Relaxed crystal structures

Rb5(ClO4)Cl4 (C2/m), relaxed in r2SCAN+rVV10:
{"group": "C2/m", "cell": {"a": 8.01, "b": 8.019, "c": 21.065, "beta": 96.6}, "sites": [["Rb", "4e", 0.25, 0.25, 0], ["Rb", "8j", 0.305, 0.25, 0.1836], ["Rb", "8j", 0.3591, 0.2623, 0.3635], ["Cl", "4i", 0.0274, 0, 0.0918], ["Cl", "4i", 0.5275, 0, 0.0918], ["Cl", "4i", 0.0858, 0, 0.2753], ["Cl", "4i", 0.5796, 0, 0.2754], ["Cl", "4i", 0.2192, 0, 0.4764], ["O", "8j", 0.1264, 0.1478, 0.454], ["O", "4i", 0.3787, 0, 0.4504], ["O", "4i", 0.2455, 0, 0.5454]]}

RbClO4 (P-3m1), relaxed in r2SCAN+rVV10:
{"group": "P-3m1", "cell": {"a": 6.01, "c": 7.625}, "sites": [["Rb", "2d", "1/3", "2/3", 0.817], ["Cl", "2d", "1/3", "2/3", 0.2633], ["O", "2d", "1/3", "2/3", 0.4515], ["O", "6i", 0.2022, 0.4044, 0.1971]]}

Rb5(AsO4)(ClO4)2 (R3m), relaxed in r2SCAN+rVV10:
{"group": "R3m", "cell": {"a": 6.031, "c": 34.831}, "sites": [["Rb", "3a", 0, 0, 0.0209], ["Rb", "3a", 0, 0, 0.4884], ["Rb", "3a", 0, 0, 0.2693], ["Rb", "3a", 0, 0, 0.7409], ["Rb", "3a", 0, 0, 0.6273], ["As", "3a", 0, 0, 0.3628], ["Cl", "3a", 0, 0, 0.138], ["Cl", "3a", 0, 0, 0.9025], ["O", "3a", 0, 0, 0.0966], ["O", "3a", 0, 0, 0.9444], ["O", "3a", 0, 0, 0.4111], ["O", "9b", 0.869, 0.131, 0.1519], ["O", "9b", 0.8683, 0.1317, 0.8897], ["O", "9b", 0.1502, 0.8498, 0.3441]]}

Rb6(As2O7)(ClO4)2 (R-3m), relaxed in r2SCAN+rVV10:
{"group": "R-3m", "cell": {"a": 6.338, "c": 41.18}, "sites": [["Rb", "6c", 0, 0, 0.1221], ["Rb", "6c", 0, 0, 0.4249], ["Rb", "6c", 0, 0, 0.6918], ["As", "6c", 0, 0, 0.0423], ["Cl", "6c", 0, 0, 0.7945], ["O", "3a", 0, 0, 0], ["O", "6c", 0, 0, 0.7597], ["O", "18h", 0.1462, 0.8538, 0.0531], ["O", "18h", 0.8756, 0.1244, 0.8068]]}

RbAsO2 (Ibam), relaxed in r2SCAN+rVV10:
{"group": "Ibam", "cell": {"a": 7.712, "b": 16.097, "c": 5.463}, "sites": [["Rb", "8j", 0.1536, 0.1864, 0], ["As", "8j", 0.1224, 0.4121, 0], ["O", "8g", 0, 0.36, 0.25], ["O", "8j", 0.2012, 0.8498, 0]]}

RbClO3 (R3m), relaxed in r2SCAN+rVV10:
{"group": "R3m", "cell": {"a": 6.019, "c": 7.904}, "sites": [["Rb", "3a", 0, 0, 0], ["Cl", "3a", 0, 0, 0.4644], ["O", "9b", 0.1326, 0.2652, 0.3917]]}
